Relaxed structures: Im-3m Na(100) on Pm-3n W(110)

6 cells of Na(100) on 3 of W(110), with [001] along [1-11]; the film is strained by +4.3% and −1.7% in the plane and −1.6% along its normal. The learned potential PET-MAD placed the film on the substrate, for up to three pairs of terminations. DFT then relaxed up to 6 Å on each side of the interface, with the rest of the substrate held and the rest of the film rigid, and the same atoms of each slab alone.

The interface (Na36W96), relaxed in r2SCAN+rVV10:
132
Lattice="5.037 7.1235 0 -10.0741 7.1235 0 0 0 38.4" pbc="T T F"
W -1.25 1.777 6.859
W -8.806 8.903 6.859
W -6.287 8.9 6.859
W -3.769 8.903 6.859
W -1.251 8.9 6.859
W 1.268 8.903 6.859
W -2.52 4.515 7.546
W 2.517 4.515 7.546
W -5.033 6.162 7.548
W 0.004 6.162 7.548
W -2.52 11.639 7.546
W -5.033 13.286 7.548
W -5.037 3.604 8.332
W 0 3.604 8.332
W -7.551 7.077 8.33
W -2.514 7.077 8.33
W 2.523 7.077 8.33
W -5.037 10.728 8.332
W 0 0.848 9.318
W -2.518 2.713 9.319
W -5.037 7.971 9.318
W 0 7.971 9.318
W -7.555 9.837 9.319
W -2.518 9.837 9.319
W -6.296 5.343 10.192
W -3.778 5.341 10.189
W -1.259 5.343 10.192
W 1.259 5.341 10.189
W 3.778 5.343 10.192
W -3.778 12.465 10.189
W 0 2.677 11.068
W -7.557 8.007 11.068
W -2.519 8.007 11.068
W 2.518 8.007 11.068
W -5.038 9.8 11.068
W -0.001 9.8 11.068
W 0 0 11.966
W -2.519 3.562 11.966
W 2.519 3.562 11.966
W -5.037 7.123 11.966
W 0 7.123 11.966
W -2.519 10.685 11.966
W -5.037 4.452 12.856
W 0 4.452 12.856
W -7.556 6.233 12.856
W -2.519 6.233 12.856
W 2.518 6.233 12.856
W -5.037 11.576 12.856
W -1.259 1.781 13.747
W 1.259 1.781 13.747
W -6.296 8.904 13.747
W -3.778 8.904 13.747
W -1.259 8.904 13.747
W 1.259 8.904 13.747
W -2.519 4.452 14.637
W 2.519 4.452 14.637
W -5.037 6.233 14.637
W 0 6.233 14.637
W -2.519 11.576 14.637
W -5.037 13.357 14.637
W 0.001 3.558 15.537
W -7.558 7.134 15.53
W -2.518 7.13 15.527
W 2.517 7.128 15.537
W -5.04 10.68 15.527
W -0.001 10.675 15.53
W -0.006 0.89 16.442
W -2.521 2.675 16.44
W -5.044 8.005 16.444
W -0.004 7.997 16.446
W -7.561 9.808 16.448
W -2.524 9.801 16.444
W -6.291 5.345 17.258
W -3.772 5.345 17.252
W -1.252 5.341 17.276
W 1.261 5.343 17.285
W 3.778 5.346 17.273
W -3.774 12.466 17.256
W 0.001 2.703 18.231
W -7.555 7.984 18.211
W -2.521 7.966 18.201
W 2.515 7.989 18.226
W -5.039 9.839 18.2
W -0.011 9.812 18.211
W -2.545 3.456 19.145
W 0.003 0.113 19.155
W -0.01 7.239 19.2
W -5.044 7.276 19.177
W -2.544 10.54 19.175
W -7.561 10.569 19.201
W -5.085 4.78 19.712
W -7.563 5.883 19.746
W -0.017 4.765 19.808
W -2.554 5.886 19.767
W 2.513 5.929 19.786
W -5.052 11.919 19.764
Na -1.152 1.932 21.393
Na -2.166 8.364 21.46
Na -5.205 9.516 21.511
Na -8.043 8.196 21.554
Na 0.7 9.893 21.8
Na -5.039 6.279 22.323
Na 0.907 6.917 22.354
Na 1.894 3.964 22.523
Na -2.58 11.473 22.56
Na -5.524 13.247 22.598
Na -1.767 5.023 22.78
Na -4.002 8.292 24.552
Na -1.094 2.155 25.119
Na -0.917 8.482 25.06
Na -7.655 7.29 25.181
Na -4.376 4.654 25.427
Na -5.417 11.057 25.378
Na 1.574 5.896 25.589
Na 1.957 2.981 27.57
Na -1.401 5.356 27.57
Na 4.476 6.543 27.57
Na -4.759 7.73 27.57
Na 1.118 8.917 27.57
Na -2.241 11.292 27.57
Na -0.98 2.393 29.582
Na -4.338 4.767 29.582
Na 1.538 5.954 29.582
Na -7.696 7.142 29.582
Na -1.82 8.329 29.582
Na -5.178 10.703 29.582
Na 1.962 2.988 31.692
Na -1.396 5.362 31.692
Na 4.48 6.55 31.692
Na -4.754 7.737 31.692
Na 1.122 8.924 31.692
Na -2.236 11.299 31.692

The strained slab of Im-3m Na(100) alone (Na36), relaxed in r2SCAN+rVV10:
36
Lattice="5.037 7.1235 0 -10.0741 7.1235 0 0 0 24" pbc="T T F"
Na -1.001 2.373 6.769
Na -4.358 4.751 6.772
Na 1.518 5.927 6.759
Na -7.714 7.124 6.769
Na -1.842 8.307 6.76
Na -5.197 10.684 6.762
Na 1.94 2.969 8.925
Na -1.416 5.347 8.925
Na 4.455 6.524 8.925
Na -4.776 7.721 8.925
Na 1.095 8.894 8.921
Na -2.266 11.272 8.924
Na -1.003 2.372 11.005
Na -4.361 4.745 11.002
Na 1.518 5.933 11.011
Na -7.717 7.12 11.006
Na -1.841 8.308 11.01
Na -5.2 10.682 11.01
Na 1.937 2.963 13.021
Na -1.421 5.338 13.021
Na 4.455 6.525 13.021
Na -4.779 7.712 13.021
Na 1.097 8.899 13.021
Na -2.261 11.274 13.021
Na -1 2.374 15.033
Na -4.358 4.749 15.033
Na 1.518 5.936 15.033
Na -7.716 7.124 15.033
Na -1.84 8.311 15.033
Na -5.198 10.685 15.033
Na 1.942 2.97 17.143
Na -1.416 5.344 17.143
Na 4.46 6.531 17.143
Na -4.774 7.719 17.143
Na 1.102 8.906 17.143
Na -2.256 11.28 17.143

The interface (Na36W96), relaxed in r2SCAN+rVV10:
132
Lattice="5.037 7.1235 0 -10.0741 7.1235 0 0 0 38.4" pbc="T T F"
W -5.028 6.944 6.806
W 0.009 6.944 6.806
W -5.028 14.067 6.806
W -7.542 6.503 7.485
W -2.505 6.503 7.485
W 2.532 6.503 7.485
W -5.027 4.253 7.669
W 0.01 4.253 7.669
W -5.027 11.376 7.669
W -1.254 1.754 8.505
W -8.809 8.875 8.504
W -6.291 8.877 8.505
W -3.772 8.875 8.504
W -1.254 8.877 8.505
W 1.265 8.875 8.504
W -2.516 4.447 9.087
W 2.521 4.447 9.087
W -2.516 11.57 9.087
W -5.032 6.198 9.21
W 0.005 6.198 9.21
W -5.032 13.322 9.21
W 0.002 3.551 10.183
W -7.553 7.099 10.155
W -2.516 7.099 10.155
W 2.521 7.099 10.155
W -5.035 10.674 10.183
W 0.002 10.674 10.183
W -0.002 0.864 11.047
W -2.52 2.703 11.027
W -5.039 7.988 11.047
W -0.002 7.988 11.047
W -7.557 9.826 11.027
W -2.52 9.826 11.027
W -6.297 5.334 11.897
W -3.776 5.332 11.895
W -1.26 5.334 11.897
W 1.261 5.331 11.895
W -6.297 12.458 11.897
W -3.776 12.455 11.895
W 0 2.671 12.801
W -7.556 8.014 12.801
W -2.519 8.014 12.801
W 2.518 8.014 12.801
W -5.037 9.795 12.801
W 0 9.795 12.801
W 0 0 13.691
W -2.519 3.562 13.691
W 2.519 3.562 13.691
W -5.037 7.123 13.691
W 0 7.123 13.691
W -2.519 10.685 13.691
W -5.037 4.452 14.582
W 0 4.452 14.582
W -7.556 6.233 14.582
W -2.519 6.233 14.582
W 2.518 6.233 14.582
W -5.037 11.576 14.582
W -1.256 1.776 15.473
W 1.253 1.774 15.474
W -6.293 8.895 15.473
W -3.782 8.892 15.472
W -1.257 8.892 15.48
W 1.254 8.89 15.476
W -2.52 4.437 16.348
W 2.514 4.44 16.343
W -2.517 11.56 16.342
W -5.032 6.267 16.374
W 0.003 6.26 16.385
W -5.033 13.387 16.362
W -0.004 3.552 17.242
W -7.553 7.106 17.203
W -2.516 7.101 17.209
W 2.517 7.105 17.203
W -5.038 10.67 17.223
W -0.002 10.671 17.233
W -2.519 2.624 18.124
W -7.559 9.756 18.121
W -2.518 9.755 18.123
W 0.002 0.86 18.281
W -5.039 7.99 18.3
W -0.003 7.978 18.312
W -6.301 5.341 18.939
W -3.773 5.332 18.936
W 3.769 5.335 18.91
W -3.767 12.452 18.923
W -1.264 5.316 18.968
W 1.261 5.321 18.968
W -7.554 7.905 19.773
W -2.498 7.896 19.778
W 2.524 7.86 19.783
W 0.007 2.895 19.909
W -5.028 10.115 19.88
W -0.01 10.109 19.889
W -2.518 3.247 20.611
W -7.553 10.436 20.619
W -2.52 10.398 20.628
Na -5.007 14.181 21.363
Na -5.092 7.505 21.527
Na 0.063 7.548 21.596
Na -2.751 5.794 22.158
Na -7.443 5.663 22.372
Na 0.012 4.392 22.533
Na 2.629 5.818 22.489
Na -4.875 3.678 23.024
Na -5.125 10.658 23.051
Na -8.033 8.721 23.184
Na -1.76 1.961 23.372
Na -2.406 8.758 23.443
Na -5.173 7.457 25.448
Na -1.8 5.301 25.55
Na 4.452 6.468 25.56
Na 0.718 8.364 25.554
Na 1.697 3.433 25.703
Na -2.477 11.4 25.681
Na -1.258 2.35 27.785
Na -4.616 4.724 27.785
Na 1.261 5.911 27.785
Na -7.974 7.099 27.785
Na -2.097 8.286 27.785
Na -5.456 10.66 27.785
Na 1.681 2.948 29.797
Na -1.677 5.323 29.797
Na 4.2 6.51 29.797
Na -5.035 7.697 29.797
Na 0.842 8.884 29.797
Na -2.516 11.259 29.797
Na -1.253 2.356 31.907
Na -4.611 4.731 31.907
Na 1.265 5.918 31.907
Na -7.969 7.105 31.907
Na -2.093 8.292 31.907
Na -5.451 10.667 31.907
